Relaxed structures from a DFT study of these cases:
- a 2-atom Ru cluster on bare tetragonal W2N(001), of the β-Mo2N type
- a single Ru adatom on bare tetragonal W2N(001), of the β-Mo2N type
- a 3-atom Ru cluster on bare tetragonal W2N(001), of the β-Mo2N type
- a 4-atom Ru cluster on bare tetragonal W2N(001), of the β-Mo2N type
- a 5-atom Ru cluster on bare tetragonal W2N(001), of the β-Mo2N type
- a 6-atom Ru cluster on bare tetragonal W2N(001), of the β-Mo2N type

They can include metastable forms and reference structures, such as a clean host or a free molecule. Learned potentials proposed many of the starting structures, and made any amorphous part.

A slab (N32RuW64), relaxed in PBEsol with the first 48 atoms held:
97
Lattice="12.1025 0 0 0 12.1025 0 0 0 24.8" pbc="T T F"
W 3.026 0 2
W 9.077 0 2
W 0 3.026 2
W 6.051 3.026 2
W 3.026 6.051 2
W 9.077 6.051 2
W 0 9.077 2
W 6.051 9.077 2
N 4.538 1.513 2.143
N 10.59 1.513 2.143
N 1.513 4.538 2.143
N 7.564 4.538 2.143
N 4.538 7.564 2.143
N 10.59 7.564 2.143
N 1.513 10.59 2.143
N 7.564 10.59 2.143
W 0 0 2.286
W 6.051 0 2.286
W 3.026 3.026 2.286
W 9.077 3.026 2.286
W 0 6.051 2.286
W 6.051 6.051 2.286
W 3.026 9.077 2.286
W 9.077 9.077 2.286
W 1.513 1.513 3.96
W 7.564 1.513 3.96
W 4.538 4.538 3.96
W 10.59 4.538 3.96
W 1.513 7.564 3.96
W 7.564 7.564 3.96
W 4.538 10.59 3.96
W 10.59 10.59 3.96
N 3.026 0 4.103
N 9.077 0 4.103
N 0 3.026 4.103
N 6.051 3.026 4.103
N 3.026 6.051 4.103
N 9.077 6.051 4.103
N 0 9.077 4.103
N 6.051 9.077 4.103
W 4.538 1.513 4.246
W 10.59 1.513 4.246
W 1.513 4.538 4.246
W 7.564 4.538 4.246
W 4.538 7.564 4.246
W 10.59 7.564 4.246
W 1.513 10.59 4.246
W 7.564 10.59 4.246
N 1.523 1.502 6.072
N 7.561 1.516 6.063
W 3.034 3.009 6.118
W 9.069 3.042 6.118
N 4.542 4.536 6.063
N 10.579 4.549 6.073
W 6.046 6.056 6.132
W 12.086 6.06 6.117
N 1.51 7.567 6.063
N 7.556 7.572 6.066
W 3.03 9.072 6.132
W 9.072 9.082 6.132
N 4.546 10.582 6.066
N 10.592 10.587 6.063
W 0.016 12.094 6.117
W 6.056 12.098 6.132
W 0 3.026 6.275
W 6.051 3.026 6.329
W 3.062 6.088 6.304
W 9.065 6.064 6.327
W 0 9.077 6.329
W 6.051 9.077 6.332
W 3.038 12.09 6.327
W 9.04 12.066 6.304
W 4.528 1.515 7.973
W 10.634 1.556 8.042
W 1.469 4.496 8.042
W 7.574 4.536 7.972
W 4.529 7.554 7.98
W 10.592 7.553 7.972
W 1.51 10.6 7.973
W 7.574 10.6 7.98
W 7.576 1.487 8.062
W 1.426 1.602 8.116
W 10.676 4.449 8.115
W 4.527 4.564 8.062
W 1.54 7.553 8.062
W 7.578 7.551 8.063
W 4.524 10.603 8.063
W 10.563 10.6 8.062
N 3.069 3.019 8.289
N 9.034 3.032 8.289
N 6.05 6.06 8.337
N 12.095 6.094 8.287
N 3.035 9.076 8.338
N 9.068 9.078 8.338
N 0.007 12.06 8.287
N 6.053 12.094 8.337
Ru 0.002 3.025 9.679

A slab (N32RuW64), relaxed in PBEsol with the first 48 atoms held:
97
Lattice="12.1025 0 0 0 12.1025 0 0 0 24.8" pbc="T T F"
W 3.026 0 2
W 9.077 0 2
W 0 3.026 2
W 6.051 3.026 2
W 3.026 6.051 2
W 9.077 6.051 2
W 0 9.077 2
W 6.051 9.077 2
N 4.538 1.513 2.143
N 10.59 1.513 2.143
N 1.513 4.538 2.143
N 7.564 4.538 2.143
N 4.538 7.564 2.143
N 10.59 7.564 2.143
N 1.513 10.59 2.143
N 7.564 10.59 2.143
W 0 0 2.286
W 6.051 0 2.286
W 3.026 3.026 2.286
W 9.077 3.026 2.286
W 0 6.051 2.286
W 6.051 6.051 2.286
W 3.026 9.077 2.286
W 9.077 9.077 2.286
W 1.513 1.513 3.96
W 7.564 1.513 3.96
W 4.538 4.538 3.96
W 10.59 4.538 3.96
W 1.513 7.564 3.96
W 7.564 7.564 3.96
W 4.538 10.59 3.96
W 10.59 10.59 3.96
N 3.026 0 4.103
N 9.077 0 4.103
N 0 3.026 4.103
N 6.051 3.026 4.103
N 3.026 6.051 4.103
N 9.077 6.051 4.103
N 0 9.077 4.103
N 6.051 9.077 4.103
W 4.538 1.513 4.246
W 10.59 1.513 4.246
W 1.513 4.538 4.246
W 7.564 4.538 4.246
W 4.538 7.564 4.246
W 10.59 7.564 4.246
W 1.513 10.59 4.246
W 7.564 10.59 4.246
W 6.048 0.001 6.137
W 12.084 0.013 6.105
N 1.511 1.517 6.061
N 7.556 1.52 6.068
W 3.027 3.023 6.137
W 9.07 3.032 6.131
N 4.545 4.53 6.068
N 10.593 4.538 6.067
W 0.015 6.046 6.13
W 6.057 6.044 6.131
N 1.527 7.556 6.072
N 7.563 7.567 6.067
W 3.038 9.059 6.105
W 9.071 9.092 6.13
N 4.543 10.588 6.061
N 10.582 10.604 6.072
W 3.067 0.041 6.3
W 9.071 0.016 6.327
W 6.056 3.031 6.332
W 12.099 3.02 6.328
W 3.042 6.045 6.327
W 9.045 6.019 6.309
W 6.045 9.073 6.328
W 12.087 9.061 6.277
W 4.532 1.507 7.975
W 10.598 1.5 7.973
W 1.516 4.546 7.972
W 7.575 4.549 7.981
W 4.526 7.572 7.973
W 10.629 7.604 8.022
W 7.572 10.592 7.972
W 1.547 1.504 8.061
W 7.58 1.501 8.064
W 10.568 4.538 8.065
W 4.527 4.555 8.065
W 7.564 7.542 8.065
W 1.384 7.606 8.116
W 1.47 10.546 8.054
W 10.633 10.462 8.116
W 4.53 10.625 8.061
N 6.054 0.01 8.342
N 12.082 0.044 8.261
N 3.036 3.028 8.342
N 9.065 3.027 8.339
N 6.053 6.04 8.339
N 12.088 6.001 8.314
N 3.07 9.057 8.26
N 9.027 9.063 8.313
Ru 0.133 9.21 9.681

A slab (N32RuW64), relaxed in PBEsol with the first 48 atoms held:
97
Lattice="12.1025 0 0 0 12.1025 0 0 0 24.8" pbc="T T F"
W 3.026 0 2
W 9.077 0 2
W 0 3.026 2
W 6.051 3.026 2
W 3.026 6.051 2
W 9.077 6.051 2
W 0 9.077 2
W 6.051 9.077 2
N 4.538 1.513 2.143
N 10.59 1.513 2.143
N 1.513 4.538 2.143
N 7.564 4.538 2.143
N 4.538 7.564 2.143
N 10.59 7.564 2.143
N 1.513 10.59 2.143
N 7.564 10.59 2.143
W 0 0 2.286
W 6.051 0 2.286
W 3.026 3.026 2.286
W 9.077 3.026 2.286
W 0 6.051 2.286
W 6.051 6.051 2.286
W 3.026 9.077 2.286
W 9.077 9.077 2.286
W 1.513 1.513 3.96
W 7.564 1.513 3.96
W 4.538 4.538 3.96
W 10.59 4.538 3.96
W 1.513 7.564 3.96
W 7.564 7.564 3.96
W 4.538 10.59 3.96
W 10.59 10.59 3.96
N 3.026 0 4.103
N 9.077 0 4.103
N 0 3.026 4.103
N 6.051 3.026 4.103
N 3.026 6.051 4.103
N 9.077 6.051 4.103
N 0 9.077 4.103
N 6.051 9.077 4.103
W 4.538 1.513 4.246
W 10.59 1.513 4.246
W 1.513 4.538 4.246
W 7.564 4.538 4.246
W 4.538 7.564 4.246
W 10.59 7.564 4.246
W 1.513 10.59 4.246
W 7.564 10.59 4.246
W 6.069 -0.001 6.118
W 12.097 0.002 6.13
N 1.5 1.52 6.062
N 7.573 1.508 6.065
W 3.068 2.969 6.078
W 9.085 3.018 6.121
N 4.539 4.537 6.055
N 10.584 4.542 6.088
W 6.045 6.048 6.119
N 1.489 7.548 6.077
N 7.562 7.578 6.056
W 3.04 9.104 6.104
W 9.063 9.12 6.097
N 4.538 10.597 6.066
N 10.595 10.59 6.063
W 3.045 0.011 6.315
W 9.083 0.002 6.328
W 6.046 3.012 6.311
W 9.033 6.044 6.298
W 12.084 6.038 6.296
W 3.019 6.072 6.314
W 0.028 9.072 6.343
W 6.067 9.101 6.306
W 12.057 3.024 6.355
W 1.638 4.448 7.949
W 4.541 7.577 7.941
W 4.554 1.506 7.967
W 10.597 1.498 7.977
W 4.544 4.543 8.048
W 7.515 4.527 7.951
W 7.51 7.573 8.046
W 1.512 10.613 7.958
W 7.562 10.587 7.97
W 1.517 1.51 8.057
W 7.539 1.504 8.06
W 10.366 4.536 8.146
W 10.399 7.511 8.071
W 1.711 7.736 8.096
W 4.589 10.638 8.062
W 10.617 10.579 8.062
N 0.005 0.003 8.337
N 6.072 0.012 8.345
N 3.1 2.95 8.325
N 9.02 2.961 8.336
N 6.036 6.054 8.317
N 9.033 9.126 8.304
N 3.133 9.204 8.364
Ru 0.377 6.029 9.204
N 10.52 6.075 9.372

A slab (N32RuW64, net moment 0.7 μB), relaxed in r2SCAN+rVV10 with the first 48 atoms held:
97
Lattice="12.1025 0 0 0 12.1025 0 0 0 24.8" pbc="T T F"
W 3.026 0 2
W 9.077 0 2
W 0 3.026 2
W 6.051 3.026 2
W 3.026 6.051 2
W 9.077 6.051 2
W 0 9.077 2
W 6.051 9.077 2
N 4.538 1.513 2.143
N 10.59 1.513 2.143
N 1.513 4.538 2.143
N 7.564 4.538 2.143
N 4.538 7.564 2.143
N 10.59 7.564 2.143
N 1.513 10.59 2.143
N 7.564 10.59 2.143
W 0 0 2.286
W 6.051 0 2.286
W 3.026 3.026 2.286
W 9.077 3.026 2.286
W 0 6.051 2.286
W 6.051 6.051 2.286
W 3.026 9.077 2.286
W 9.077 9.077 2.286
W 1.513 1.513 3.96
W 7.564 1.513 3.96
W 4.538 4.538 3.96
W 10.59 4.538 3.96
W 1.513 7.564 3.96
W 7.564 7.564 3.96
W 4.538 10.59 3.96
W 10.59 10.59 3.96
N 3.026 0 4.103
N 9.077 0 4.103
N 0 3.026 4.103
N 6.051 3.026 4.103
N 3.026 6.051 4.103
N 9.077 6.051 4.103
N 0 9.077 4.103
N 6.051 9.077 4.103
W 4.538 1.513 4.246
W 10.59 1.513 4.246
W 1.513 4.538 4.246
W 7.564 4.538 4.246
W 4.538 7.564 4.246
W 10.59 7.564 4.246
W 1.513 10.59 4.246
W 7.564 10.59 4.246
N 1.523 1.502 6.076
N 7.561 1.516 6.068
W 3.032 3.008 6.115
W 9.07 3.043 6.114
N 4.541 4.535 6.068
N 10.579 4.549 6.076
W 6.046 6.056 6.137
W 12.086 6.058 6.113
N 1.51 7.567 6.068
N 7.556 7.572 6.071
W 3.03 9.072 6.138
W 9.072 9.082 6.137
N 4.547 10.581 6.071
N 10.593 10.587 6.067
W 0.017 12.096 6.113
W 6.057 12.098 6.137
W 0 3.026 6.306
W 6.051 3.026 6.345
W 3.066 6.091 6.318
W 9.061 6.067 6.341
W 0 9.077 6.345
W 6.051 9.077 6.349
W 3.042 12.087 6.342
W 9.037 12.063 6.318
W 4.528 1.517 7.974
W 10.621 1.543 8.043
W 1.481 4.509 8.043
W 7.575 4.535 7.974
W 4.529 7.554 7.983
W 10.595 7.553 7.974
W 1.508 10.601 7.974
W 7.574 10.6 7.983
W 7.574 1.484 8.074
W 1.437 1.591 8.125
W 10.665 4.46 8.124
W 4.528 4.568 8.074
W 1.543 7.555 8.074
W 7.578 7.551 8.077
W 4.525 10.603 8.077
W 10.559 10.599 8.074
N 3.07 3.018 8.296
N 9.033 3.034 8.296
N 12.094 6.095 8.293
N 0.008 12.059 8.293
N 6.05 6.062 8.363
N 3.037 9.076 8.363
N 9.066 9.078 8.363
N 6.053 12.092 8.363
Ru 0.001 3.026 9.681

A slab (N32RuW64), relaxed in RPBE with the first 48 atoms held:
97
Lattice="12.1025 0 0 0 12.1025 0 0 0 24.8" pbc="T T F"
W 3.026 0 2
W 9.077 0 2
W 0 3.026 2
W 6.051 3.026 2
W 3.026 6.051 2
W 9.077 6.051 2
W 0 9.077 2
W 6.051 9.077 2
N 4.538 1.513 2.143
N 10.59 1.513 2.143
N 1.513 4.538 2.143
N 7.564 4.538 2.143
N 4.538 7.564 2.143
N 10.59 7.564 2.143
N 1.513 10.59 2.143
N 7.564 10.59 2.143
W 0 0 2.286
W 6.051 0 2.286
W 3.026 3.026 2.286
W 9.077 3.026 2.286
W 0 6.051 2.286
W 6.051 6.051 2.286
W 3.026 9.077 2.286
W 9.077 9.077 2.286
W 1.513 1.513 3.96
W 7.564 1.513 3.96
W 4.538 4.538 3.96
W 10.59 4.538 3.96
W 1.513 7.564 3.96
W 7.564 7.564 3.96
W 4.538 10.59 3.96
W 10.59 10.59 3.96
N 3.026 0 4.103
N 9.077 0 4.103
N 0 3.026 4.103
N 6.051 3.026 4.103
N 3.026 6.051 4.103
N 9.077 6.051 4.103
N 0 9.077 4.103
N 6.051 9.077 4.103
W 4.538 1.513 4.246
W 10.59 1.513 4.246
W 1.513 4.538 4.246
W 7.564 4.538 4.246
W 4.538 7.564 4.246
W 10.59 7.564 4.246
W 1.513 10.59 4.246
W 7.564 10.59 4.246
N 1.524 1.502 6.135
N 7.562 1.518 6.126
N 4.541 4.533 6.126
N 10.579 4.549 6.135
N 1.508 7.566 6.126
N 7.558 7.57 6.128
N 4.545 10.584 6.129
N 10.595 10.587 6.126
W 6.054 -0.001 6.208
W 3.029 3.007 6.203
W 9.074 3.044 6.203
W 6.049 6.052 6.208
W 12.084 6.054 6.203
W 3.026 9.074 6.208
W 9.076 9.08 6.207
W 0.019 12.1 6.203
W 0 3.026 6.358
W 6.051 3.026 6.417
W 3.061 6.087 6.384
W 9.064 6.065 6.416
W 0 9.077 6.417
W 6.051 9.077 6.417
W 3.039 12.089 6.417
W 9.041 12.067 6.384
W 4.53 1.514 8.088
W 7.572 4.538 8.088
W 4.527 7.552 8.09
W 10.591 7.555 8.088
W 1.511 10.598 8.088
W 7.576 10.602 8.091
W 7.576 1.479 8.166
W 1.417 1.611 8.232
W 10.64 1.562 8.169
W 10.686 4.441 8.232
W 1.463 4.489 8.169
W 4.526 4.573 8.166
W 1.548 7.553 8.166
W 7.577 7.552 8.169
W 4.526 10.602 8.169
W 10.555 10.601 8.166
N 3.076 3.019 8.436
N 9.027 3.032 8.436
N 12.096 6.101 8.435
N 0.007 12.053 8.435
N 6.049 6.064 8.495
N 3.039 9.075 8.495
N 9.064 9.079 8.495
N 6.053 12.09 8.495
Ru 0.001 3.025 9.88

A slab (N32Ru2W64), relaxed in PBEsol with the first 48 atoms held:
98
Lattice="12.1025 0 0 0 12.1025 0 0 0 24.8" pbc="T T F"
W 3.026 0 2
W 9.077 0 2
W 0 3.026 2
W 6.051 3.026 2
W 3.026 6.051 2
W 9.077 6.051 2
W 0 9.077 2
W 6.051 9.077 2
N 4.538 1.513 2.143
N 10.59 1.513 2.143
N 1.513 4.538 2.143
N 7.564 4.538 2.143
N 4.538 7.564 2.143
N 10.59 7.564 2.143
N 1.513 10.59 2.143
N 7.564 10.59 2.143
W 0 0 2.286
W 6.051 0 2.286
W 3.026 3.026 2.286
W 9.077 3.026 2.286
W 0 6.051 2.286
W 6.051 6.051 2.286
W 3.026 9.077 2.286
W 9.077 9.077 2.286
W 1.513 1.513 3.96
W 7.564 1.513 3.96
W 4.538 4.538 3.96
W 10.59 4.538 3.96
W 1.513 7.564 3.96
W 7.564 7.564 3.96
W 4.538 10.59 3.96
W 10.59 10.59 3.96
N 3.026 0 4.103
N 9.077 0 4.103
N 0 3.026 4.103
N 6.051 3.026 4.103
N 3.026 6.051 4.103
N 9.077 6.051 4.103
N 0 9.077 4.103
N 6.051 9.077 4.103
W 4.538 1.513 4.246
W 10.59 1.513 4.246
W 1.513 4.538 4.246
W 7.564 4.538 4.246
W 4.538 7.564 4.246
W 10.59 7.564 4.246
W 1.513 10.59 4.246
W 7.564 10.59 4.246
N 1.548 1.489 6.044
N 4.543 4.546 6.048
N 7.553 7.589 6.047
N 7.575 1.528 6.083
W 3.046 3.011 6.112
W 6.004 6.122 6.089
N 1.501 7.558 6.06
W 3.017 9.09 6.105
W 9.066 9.095 6.116
N 4.535 10.595 6.058
N 10.594 10.59 6.054
W 0.041 12.056 6.077
W 6.03 12.101 6.116
N 10.556 4.537 6.156
W 12.054 6.072 6.15
W 0.04 2.975 6.27
W 5.994 2.962 6.286
W 9.015 3.098 6.326
W 3.067 6.108 6.286
W 0.039 9.097 6.303
W 6.021 9.092 6.307
W 3.03 12.091 6.317
W 9.05 12.077 6.329
W 9.029 6.054 6.375
W 10.786 1.423 8.01
W 1.527 1.548 8.044
W 4.539 1.509 7.967
W 1.639 4.554 7.966
W 4.525 4.557 8.041
W 7.372 4.682 8.031
W 4.498 7.605 7.97
W 10.552 7.568 8.046
W 1.516 10.582 7.972
W 7.555 10.584 7.971
W 7.439 1.342 8.082
W 1.565 7.593 8.053
W 7.624 7.568 8.069
W 4.512 10.562 8.055
W 10.586 10.553 8.052
W 11.07 4.466 8.198
N 3.066 3.002 8.318
N 0.186 6.131 8.346
N 5.928 6.203 8.302
N 9.064 9.119 8.307
N 0.075 12.017 8.315
N 3.014 9.106 8.35
N 5.96 11.997 8.366
N 8.343 3.049 8.47
Ru 9.271 5.756 9.272
Ru 9.884 2.894 9.612

A slab (N32Ru2W64), relaxed in PBEsol with the first 48 atoms held:
98
Lattice="12.1025 0 0 0 12.1025 0 0 0 24.8" pbc="T T F"
W 3.026 0 2
W 9.077 0 2
W 0 3.026 2
W 6.051 3.026 2
W 3.026 6.051 2
W 9.077 6.051 2
W 0 9.077 2
W 6.051 9.077 2
N 4.538 1.513 2.143
N 10.59 1.513 2.143
N 1.513 4.538 2.143
N 7.564 4.538 2.143
N 4.538 7.564 2.143
N 10.59 7.564 2.143
N 1.513 10.59 2.143
N 7.564 10.59 2.143
W 0 0 2.286
W 6.051 0 2.286
W 3.026 3.026 2.286
W 9.077 3.026 2.286
W 0 6.051 2.286
W 6.051 6.051 2.286
W 3.026 9.077 2.286
W 9.077 9.077 2.286
W 1.513 1.513 3.96
W 7.564 1.513 3.96
W 4.538 4.538 3.96
W 10.59 4.538 3.96
W 1.513 7.564 3.96
W 7.564 7.564 3.96
W 4.538 10.59 3.96
W 10.59 10.59 3.96
N 3.026 0 4.103
N 9.077 0 4.103
N 0 3.026 4.103
N 6.051 3.026 4.103
N 3.026 6.051 4.103
N 9.077 6.051 4.103
N 0 9.077 4.103
N 6.051 9.077 4.103
W 4.538 1.513 4.246
W 10.59 1.513 4.246
W 1.513 4.538 4.246
W 7.564 4.538 4.246
W 4.538 7.564 4.246
W 10.59 7.564 4.246
W 1.513 10.59 4.246
W 7.564 10.59 4.246
N 10.614 4.524 6.045
W 6.04 0.006 6.109
N 1.522 1.504 6.067
N 7.569 1.52 6.056
W 3.007 3.019 6.134
W 9.12 3.018 6.122
N 4.524 4.534 6.061
W 0.002 6.047 6.114
W 6.04 6.055 6.066
N 1.512 7.568 6.052
W 3.005 9.1 6.102
W 9.126 9.058 6.15
N 4.524 10.607 6.054
N 10.597 10.587 6.064
W 0.024 12.099 6.116
N 7.563 7.539 6.182
W 9.134 0.06 6.29
W 0.007 2.993 6.319
W 5.98 2.97 6.282
W 2.989 6.012 6.301
W 0.047 9.118 6.312
W 6.011 9.073 6.287
W 3.011 12.076 6.33
W 9.102 6.044 6.375
W 4.545 1.498 7.964
W 10.603 1.503 7.979
W 7.571 1.563 8.048
W 7.497 4.445 8.004
W 1.489 4.541 7.973
W 4.554 7.553 8.016
W 1.529 10.57 7.989
W 7.583 10.761 7.973
W 1.497 1.488 8.064
W 4.382 4.38 8.069
W 10.546 4.571 8.086
N 5.913 5.75 8.103
W 1.556 7.552 8.05
W 10.633 7.553 8.053
W 4.583 10.519 8.052
W 10.647 10.668 8.058
W 7.573 8.116 8.23
N 6.019 0.034 8.306
N 9.143 2.969 8.306
N 0.043 6.047 8.28
N 3.033 9.07 8.319
N 0.045 0.007 8.356
N 2.925 2.931 8.391
N 9.196 9.312 8.361
Ru 8.843 6.181 9.22
Ru 6.258 6.785 9.724

A slab (N32Ru2W64), relaxed in PBEsol with the first 48 atoms held:
98
Lattice="12.1025 0 0 0 12.1025 0 0 0 24.8" pbc="T T F"
W 3.026 0 2
W 9.077 0 2
W 0 3.026 2
W 6.051 3.026 2
W 3.026 6.051 2
W 9.077 6.051 2
W 0 9.077 2
W 6.051 9.077 2
N 4.538 1.513 2.143
N 10.59 1.513 2.143
N 1.513 4.538 2.143
N 7.564 4.538 2.143
N 4.538 7.564 2.143
N 10.59 7.564 2.143
N 1.513 10.59 2.143
N 7.564 10.59 2.143
W 0 0 2.286
W 6.051 0 2.286
W 3.026 3.026 2.286
W 9.077 3.026 2.286
W 0 6.051 2.286
W 6.051 6.051 2.286
W 3.026 9.077 2.286
W 9.077 9.077 2.286
W 1.513 1.513 3.96
W 7.564 1.513 3.96
W 4.538 4.538 3.96
W 10.59 4.538 3.96
W 1.513 7.564 3.96
W 7.564 7.564 3.96
W 4.538 10.59 3.96
W 10.59 10.59 3.96
N 3.026 0 4.103
N 9.077 0 4.103
N 0 3.026 4.103
N 6.051 3.026 4.103
N 3.026 6.051 4.103
N 9.077 6.051 4.103
N 0 9.077 4.103
N 6.051 9.077 4.103
W 4.538 1.513 4.246
W 10.59 1.513 4.246
W 1.513 4.538 4.246
W 7.564 4.538 4.246
W 4.538 7.564 4.246
W 10.59 7.564 4.246
W 1.513 10.59 4.246
W 7.564 10.59 4.246
W 5.989 0.05 6.115
N 1.516 1.503 6.066
N 7.558 1.52 6.056
W 3.026 3.029 6.125
W 9.104 3.019 6.122
N 4.541 4.544 6.056
N 10.608 4.522 6.055
W 0.061 5.984 6.068
W 6.045 6.078 6.097
N 1.521 7.561 6.054
N 7.564 7.586 6.108
W 3.018 9.081 6.133
N 4.523 10.603 6.063
N 10.577 10.592 6.088
W 12.092 12.089 6.144
W 9.083 9.079 6.161
W 3.011 0.003 6.323
W 9.095 0.041 6.311
W 0.015 2.996 6.317
W 6.01 3.002 6.296
W 3.043 6.05 6.316
W 9.096 6.066 6.292
W 0.016 9.107 6.321
W 6.01 9.071 6.322
W 7.413 10.729 7.933
W 4.515 1.548 7.977
W 7.558 1.543 8.049
W 10.582 1.502 7.984
W 1.531 4.525 7.972
W 10.742 7.397 8.045
W 4.571 7.576 7.978
W 1.482 10.584 7.986
W 1.516 1.525 8.062
W 4.535 4.52 8.054
W 7.554 4.565 8.052
W 10.539 4.554 8.101
W 1.548 7.601 8.05
W 4.525 10.584 8.057
W 10.661 10.629 8.116
W 7.668 7.449 8.179
N 8.869 9.465 8.215
N 3.025 3.028 8.349
N 9.09 2.977 8.299
N 0.122 5.981 8.276
N 6.004 6.071 8.269
N 3.027 9.096 8.338
N 0.043 0.036 8.375
N 5.948 0.105 8.361
Ru 8.986 5.858 9.663
Ru 9.516 8.451 9.737

A slab (N32Ru2W64), relaxed in PBEsol with the first 48 atoms held:
98
Lattice="12.1025 0 0 0 12.1025 0 0 0 24.8" pbc="T T F"
W 3.026 0 2
W 9.077 0 2
W 0 3.026 2
W 6.051 3.026 2
W 3.026 6.051 2
W 9.077 6.051 2
W 0 9.077 2
W 6.051 9.077 2
N 4.538 1.513 2.143
N 10.59 1.513 2.143
N 1.513 4.538 2.143
N 7.564 4.538 2.143
N 4.538 7.564 2.143
N 10.59 7.564 2.143
N 1.513 10.59 2.143
N 7.564 10.59 2.143
W 0 0 2.286
W 6.051 0 2.286
W 3.026 3.026 2.286
W 9.077 3.026 2.286
W 0 6.051 2.286
W 6.051 6.051 2.286
W 3.026 9.077 2.286
W 9.077 9.077 2.286
W 1.513 1.513 3.96
W 7.564 1.513 3.96
W 4.538 4.538 3.96
W 10.59 4.538 3.96
W 1.513 7.564 3.96
W 7.564 7.564 3.96
W 4.538 10.59 3.96
W 10.59 10.59 3.96
N 3.026 0 4.103
N 9.077 0 4.103
N 0 3.026 4.103
N 6.051 3.026 4.103
N 3.026 6.051 4.103
N 9.077 6.051 4.103
N 0 9.077 4.103
N 6.051 9.077 4.103
W 4.538 1.513 4.246
W 10.59 1.513 4.246
W 1.513 4.538 4.246
W 7.564 4.538 4.246
W 4.538 7.564 4.246
W 10.59 7.564 4.246
W 1.513 10.59 4.246
W 7.564 10.59 4.246
W 12.093 0 6.108
N 1.506 1.507 6.061
N 7.567 1.506 6.062
W 3.003 3.015 6.12
W 9.116 2.969 6.071
N 10.605 4.536 6.05
N 4.508 4.567 6.079
W 0.009 6.06 6.122
N 1.499 7.588 6.057
N 7.55 7.555 6.084
W 2.996 9.124 6.107
W 9.083 9.088 6.118
N 4.551 10.578 6.067
N 10.586 10.593 6.061
W 6.066 12.091 6.125
W 9.091 0.003 6.322
W 6.016 3.013 6.294
W 12.086 3.009 6.312
W 2.981 6.05 6.303
W 6.007 6.064 6.287
W 9.13 6.107 6.292
W 0 9.096 6.314
W 2.995 12.084 6.307
W 6.071 9.059 6.359
W 4.566 1.484 8.03
W 10.588 1.515 7.966
W 1.495 4.54 7.966
W 10.603 4.579 8.047
W 1.514 7.565 8.049
W 10.624 7.565 7.964
W 4.407 7.686 7.98
W 1.496 10.619 7.968
W 7.559 10.604 7.97
W 1.461 1.462 8.055
W 7.432 1.573 8.112
W 4.408 4.272 8.121
W 7.758 4.496 8.073
W 7.82 7.645 8.14
W 4.508 10.616 8.062
W 10.61 10.624 8.056
N 2.897 2.892 8.327
N 9.164 2.956 8.255
N 0.014 6.061 8.324
N 6.061 12.055 8.31
N 12.082 12.095 8.35
N 5.339 6.039 8.38
N 2.93 9.188 8.36
N 9.172 9.168 8.367
Ru 6.187 3.287 9.583
Ru 6.798 6.088 9.637

A slab (N32Ru2W64), relaxed in PBEsol with the first 48 atoms held:
98
Lattice="12.1025 0 0 0 12.1025 0 0 0 24.8" pbc="T T F"
W 3.026 0 2
W 9.077 0 2
W 0 3.026 2
W 6.051 3.026 2
W 3.026 6.051 2
W 9.077 6.051 2
W 0 9.077 2
W 6.051 9.077 2
N 4.538 1.513 2.143
N 10.59 1.513 2.143
N 1.513 4.538 2.143
N 7.564 4.538 2.143
N 4.538 7.564 2.143
N 10.59 7.564 2.143
N 1.513 10.59 2.143
N 7.564 10.59 2.143
W 0 0 2.286
W 6.051 0 2.286
W 3.026 3.026 2.286
W 9.077 3.026 2.286
W 0 6.051 2.286
W 6.051 6.051 2.286
W 3.026 9.077 2.286
W 9.077 9.077 2.286
W 1.513 1.513 3.96
W 7.564 1.513 3.96
W 4.538 4.538 3.96
W 10.59 4.538 3.96
W 1.513 7.564 3.96
W 7.564 7.564 3.96
W 4.538 10.59 3.96
W 10.59 10.59 3.96
N 3.026 0 4.103
N 9.077 0 4.103
N 0 3.026 4.103
N 6.051 3.026 4.103
N 3.026 6.051 4.103
N 9.077 6.051 4.103
N 0 9.077 4.103
N 6.051 9.077 4.103
W 4.538 1.513 4.246
W 10.59 1.513 4.246
W 1.513 4.538 4.246
W 7.564 4.538 4.246
W 4.538 7.564 4.246
W 10.59 7.564 4.246
W 1.513 10.59 4.246
W 7.564 10.59 4.246
N 7.572 1.517 6.05
N 4.516 10.623 6.045
W 6.043 0.014 6.114
N 1.52 1.508 6.062
W 3.025 3.002 6.115
W 9.145 2.977 6.086
N 10.616 4.525 6.05
N 4.559 4.553 6.088
W 0.014 6.043 6.12
N 1.513 7.568 6.056
W 9.092 9.032 6.147
W 2.981 9.116 6.071
N 10.586 10.578 6.062
W 0.011 12.091 6.107
N 7.566 7.531 6.158
W 3.016 0.003 6.318
W 9.128 0.036 6.287
W 0.015 2.993 6.309
W 5.986 2.966 6.289
W 3.002 6.024 6.329
W 6.132 5.994 6.343
W 0.021 9.115 6.304
W 6.002 9.115 6.271
W 9.089 6.002 6.381
W 4.533 1.512 7.965
W 7.585 1.49 8.043
W 10.629 1.477 7.966
W 7.707 4.348 8.036
W 1.508 4.525 7.968
W 10.593 7.547 8.044
W 4.445 7.757 8.007
W 1.509 10.59 7.967
W 4.58 10.601 8.047
W 7.592 10.71 7.973
W 1.484 1.484 8.058
W 4.367 4.415 8.085
W 10.61 4.605 8.075
W 1.475 7.553 8.054
W 10.626 10.647 8.055
W 7.475 8.038 8.208
N 6.03 0.036 8.321
N 9.226 2.905 8.295
N 0.043 6.041 8.316
N 2.939 9.152 8.308
N 9.163 9.253 8.336
N 2.922 2.933 8.366
N 0.031 12.094 8.357
N 6.071 5.296 8.514
Ru 8.776 6.243 9.263
Ru 5.909 6.865 9.623
